Relaxed structures: CdInPSe

Films of CdInPSe with (11-20) faces were cut to different thicknesses. Each has the bulk's composition, and bare surfaces. Indices refer to the conventional cell of the ordered crystal (R3m). The in-plane lattice was held at the bulk's, and all atoms relaxed.

CdInPSe (R3m), relaxed in HSE06:
{"group": "R3m", "cell": {"a": 4.232, "c": 21.049}, "sites": [["Cd", "3a", 0, 0, 0.0002], ["In", "3a", 0, 0, 0.4907], ["P", "3a", 0, 0, 0.1211], ["Se", "3a", 0, 0, 0.6167]]}

CdInPSe (R3m), relaxed in r2SCAN+D4:
{"group": "R3m", "cell": {"a": 4.214, "c": 20.976}, "sites": [["Cd", "3a", 0, 0, 0.0004], ["In", "3a", 0, 0, 0.4906], ["P", "3a", 0, 0, 0.121], ["Se", "3a", 0, 0, 0.6167]]}

The (11-20) surface of CdInPSe (R3m), 4.2 Å film, relaxed in HSE06:
8
Lattice="7.4294 0.004 0 -2.4141 6.9207 0 0 0 15.1028" pbc="T T F"
P 3.958 2.518 6.264
Se -0.813 5.968 6.297
Cd 6.072 3.529 7.17
In 3.697 0.253 7.264
In 2.49 3.714 7.839
Cd 7.279 0.068 7.932
Se 0.395 2.508 8.806
P 2.751 5.978 8.839

The (11-20) surface of CdInPSe (R3m), 4.2 Å film, relaxed in PBEsol:
8
Lattice="7.372 0 0 -2.3991 6.8777 0 0 0 15.1028" pbc="T T F"
P 3.937 2.506 6.244
Se -0.814 5.918 6.292
Cd 6.018 3.501 7.193
In 3.668 0.257 7.279
In 2.468 3.696 7.824
Cd 7.218 0.062 7.909
Se 0.386 2.479 8.811
P 2.737 5.945 8.859

The (11-20) surface of CdInPSe (R3m), 4.2 Å film, relaxed in r2SCAN:
8
Lattice="7.4284 0.0049 0 -2.413 6.9174 0 0 0 15.1028" pbc="T T F"
P 3.962 2.521 6.258
Se -0.808 5.958 6.293
Cd 6.065 3.525 7.185
In 3.695 0.259 7.27
In 2.488 3.718 7.833
Cd 7.272 0.067 7.918
Se 0.398 2.5 8.809
P 2.756 5.98 8.845

The (11-20) surface of CdInPSe (R3m), 4.2 Å film, relaxed in r2SCAN+D4:
8
Lattice="7.4031 0.0056 0 -2.404 6.8918 0 0 0 15.1028" pbc="T T F"
P 3.946 2.516 6.249
Se -0.805 5.935 6.283
Cd 6.048 3.509 7.185
In 3.683 0.26 7.267
In 2.481 3.706 7.836
Cd 7.25 0.063 7.918
Se 0.397 2.489 8.82
P 2.744 5.962 8.854

The (11-20) surface of CdInPSe (R3m), 6.3 Å film, relaxed in HSE06:
12
Lattice="7.4294 0.004 0 -2.4141 6.9207 0 0 0 17.2055" pbc="T T F"
P 3.737 2.651 6.291
Se -0.936 6.081 6.31
Cd 6.024 3.537 6.805
In 3.752 0.244 6.896
Se 0.287 2.56 8.603
In 2.849 3.362 8.603
P 2.797 5.963 8.603
Cd -2.187 6.81 8.603
In 3.752 0.244 10.309
Cd 6.024 3.537 10.401
P 3.737 2.651 10.915
Se -0.936 6.081 10.896

The (11-20) surface of CdInPSe (R3m), 6.3 Å film, relaxed in PBEsol:
12
Lattice="7.372 0 0 -2.3991 6.8777 0 0 0 17.2055" pbc="T T F"
P 3.696 2.643 6.281
Se -0.939 6.043 6.315
In 3.736 0.244 6.919
Cd 5.949 3.526 6.857
Se 0.276 2.527 8.603
In 2.829 3.323 8.603
P 2.809 5.915 8.603
Cd -2.142 6.75 8.603
In 3.736 0.244 10.287
Cd 5.949 3.526 10.348
P 3.696 2.643 10.924
Se -0.939 6.043 10.89

The (11-20) surface of CdInPSe (R3m), 6.3 Å film, relaxed in r2SCAN:
12
Lattice="7.4284 0.0049 0 -2.413 6.9174 0 0 0 17.2055" pbc="T T F"
P 3.733 2.655 6.284
Se -0.933 6.077 6.308
Cd 6.01 3.541 6.825
In 3.757 0.247 6.897
Se 0.288 2.552 8.603
In 2.849 3.358 8.603
P 2.809 5.96 8.603
Cd -2.176 6.795 8.603
In 3.757 0.247 10.309
Cd 6.01 3.541 10.38
P 3.733 2.655 10.922
Se -0.933 6.077 10.898

The (11-20) surface of CdInPSe (R3m), 6.3 Å film, relaxed in r2SCAN+D4:
12
Lattice="7.4031 0.0056 0 -2.404 6.8918 0 0 0 17.2055" pbc="T T F"
P 3.716 2.651 6.281
Se -0.933 6.056 6.304
Cd 5.992 3.525 6.825
In 3.746 0.247 6.895
Se 0.288 2.542 8.603
In 2.843 3.345 8.603
P 2.801 5.939 8.603
Cd -2.163 6.765 8.603
In 3.746 0.247 10.31
Cd 5.992 3.525 10.381
P 3.716 2.651 10.924
Se -0.933 6.056 10.901

The (11-20) surface of CdInPSe (R3m), 8.4 Å film, relaxed in HSE06:
16
Lattice="7.4294 0.004 0 -2.4141 6.9207 0 0 0 19.3083" pbc="T T F"
Se -0.947 6.077 6.244
P 3.764 2.639 6.272
Cd 6.012 3.565 6.906
In 3.669 0.273 7.031
Cd -2.3 6.851 8.397
In 2.791 3.451 8.464
Se 0.272 2.585 8.674
P 2.725 6.011 8.673
P 3.932 2.551 10.635
Se -0.935 6.045 10.635
In 1.584 6.911 10.845
Cd -1.093 3.391 10.911
In 2.462 3.733 12.278
Cd 7.219 0.105 12.402
P 2.557 6.1 13.036
Se 0.26 2.616 13.064

The (11-20) surface of CdInPSe (R3m), 8.4 Å film, relaxed in PBEsol:
16
Lattice="7.372 0 0 -2.3991 6.8777 0 0 0 19.3083" pbc="T T F"
P 3.732 2.633 6.267
Se -0.952 6.034 6.257
Cd 5.942 3.551 6.971
In 3.641 0.279 7.064
Cd -2.272 6.798 8.402
In 2.772 3.423 8.467
Se 0.264 2.554 8.691
P 2.72 5.971 8.687
P 3.92 2.532 10.621
Se -0.935 5.993 10.617
In 1.572 6.862 10.841
Cd -1.073 3.359 10.906
In 2.441 3.718 12.245
Cd 7.141 0.112 12.338
P 2.532 6.072 13.041
Se 0.247 2.595 13.052

The (11-20) surface of CdInPSe (R3m), 8.4 Å film, relaxed in r2SCAN:
16
Lattice="7.4284 0.0049 0 -2.413 6.9174 0 0 0 19.3083" pbc="T T F"
Se -0.946 6.071 6.24
P 3.763 2.645 6.266
Cd 5.999 3.568 6.933
In 3.668 0.278 7.032
Cd -2.296 6.84 8.394
In 2.793 3.45 8.463
Se 0.275 2.577 8.681
P 2.731 6.011 8.673
P 3.937 2.552 10.636
Se -0.931 6.036 10.628
In 1.587 6.909 10.845
Cd -1.09 3.381 10.914
In 2.462 3.737 12.277
Cd 7.205 0.109 12.376
P 2.557 6.104 13.043
Se 0.261 2.612 13.068

The (11-20) surface of CdInPSe (R3m), 8.4 Å film, relaxed in r2SCAN+D4:
16
Lattice="7.4031 0.0056 0 -2.404 6.8918 0 0 0 19.3083" pbc="T T F"
Se -0.944 6.047 6.237
P 3.748 2.641 6.265
Cd 5.981 3.552 6.942
In 3.655 0.279 7.035
Cd -2.286 6.812 8.391
In 2.786 3.439 8.464
Se 0.276 2.566 8.69
P 2.722 5.991 8.677
P 3.924 2.545 10.632
Se -0.926 6.012 10.619
In 1.584 6.885 10.844
Cd -1.084 3.366 10.917
In 2.453 3.725 12.274
Cd 7.183 0.106 12.366
P 2.546 6.087 13.043
Se 0.258 2.601 13.071

The (11-20) surface of CdInPSe (R3m), 10.5 Å film, relaxed in HSE06:
20
Lattice="7.4294 0.004 0 -2.4141 6.9207 0 0 0 21.411" pbc="T T F"
P 3.702 2.663 6.292
Se -0.97 6.11 6.254
Cd 5.961 3.593 6.832
In 3.666 0.286 6.998
In 2.767 3.435 8.53
Cd -2.272 6.856 8.465
Se 0.24 2.596 8.572
P 2.745 6.004 8.614
In 4.017 0.019 10.706
P 3.854 2.581 10.706
Cd -1.154 3.402 10.706
Se -0.935 6.081 10.706
Se 0.24 2.596 12.839
P 2.745 6.004 12.797
In 2.767 3.435 12.881
Cd -2.272 6.856 12.946
In 3.666 0.286 14.413
Cd 5.961 3.593 14.579
P 3.702 2.663 15.119
Se -0.97 6.11 15.157

The (11-20) surface of CdInPSe (R3m), 10.5 Å film, relaxed in PBEsol:
20
Lattice="7.372 0 0 -2.3991 6.8777 0 0 0 21.411" pbc="T T F"
P 3.662 2.657 6.294
Se -0.975 6.071 6.278
Cd 5.884 3.584 6.903
In 3.643 0.292 7.038
In 2.742 3.404 8.541
Cd -2.238 6.804 8.484
Se 0.225 2.567 8.593
P 2.747 5.961 8.628
In 3.999 0.014 10.706
P 3.829 2.563 10.706
Cd -1.149 3.378 10.706
Se -0.931 6.033 10.706
Se 0.225 2.567 12.818
P 2.747 5.961 12.783
In 2.742 3.404 12.87
Cd -2.238 6.804 12.927
In 3.643 0.292 14.373
Cd 5.884 3.584 14.508
P 3.662 2.657 15.117
Se -0.975 6.071 15.133

The (11-20) surface of CdInPSe (R3m), 10.5 Å film, relaxed in r2SCAN:
20
Lattice="7.4284 0.0049 0 -2.413 6.9174 0 0 0 21.411" pbc="T T F"
P 3.698 2.669 6.285
Se -0.969 6.105 6.255
Cd 5.946 3.597 6.858
In 3.666 0.293 7
In 2.766 3.434 8.529
Cd -2.266 6.844 8.468
Se 0.24 2.589 8.577
P 2.752 6.003 8.612
In 4.024 0.02 10.706
P 3.856 2.581 10.706
Cd -1.158 3.397 10.706
Se -0.929 6.074 10.706
Se 0.24 2.589 12.834
P 2.752 6.003 12.799
In 2.766 3.434 12.882
Cd -2.266 6.844 12.943
In 3.666 0.293 14.411
Cd 5.946 3.597 14.553
P 3.698 2.669 15.126
Se -0.969 6.105 15.156

The (11-20) surface of CdInPSe (R3m), 10.5 Å film, relaxed in r2SCAN+D4:
20
Lattice="7.4031 0.0056 0 -2.404 6.8918 0 0 0 21.411" pbc="T T F"
P 3.681 2.664 6.288
Se -0.968 6.084 6.258
Cd 5.926 3.582 6.867
In 3.655 0.292 7.005
In 2.758 3.42 8.533
Cd -2.253 6.816 8.475
Se 0.239 2.579 8.586
P 2.746 5.982 8.618
In 4.013 0.02 10.706
P 3.841 2.573 10.706
Cd -1.156 3.384 10.706
Se -0.924 6.053 10.706
Se 0.239 2.579 12.825
P 2.746 5.982 12.793
In 2.758 3.42 12.878
Cd -2.253 6.816 12.936
In 3.655 0.292 14.406
Cd 5.926 3.582 14.544
P 3.681 2.664 15.123
Se -0.968 6.084 15.153
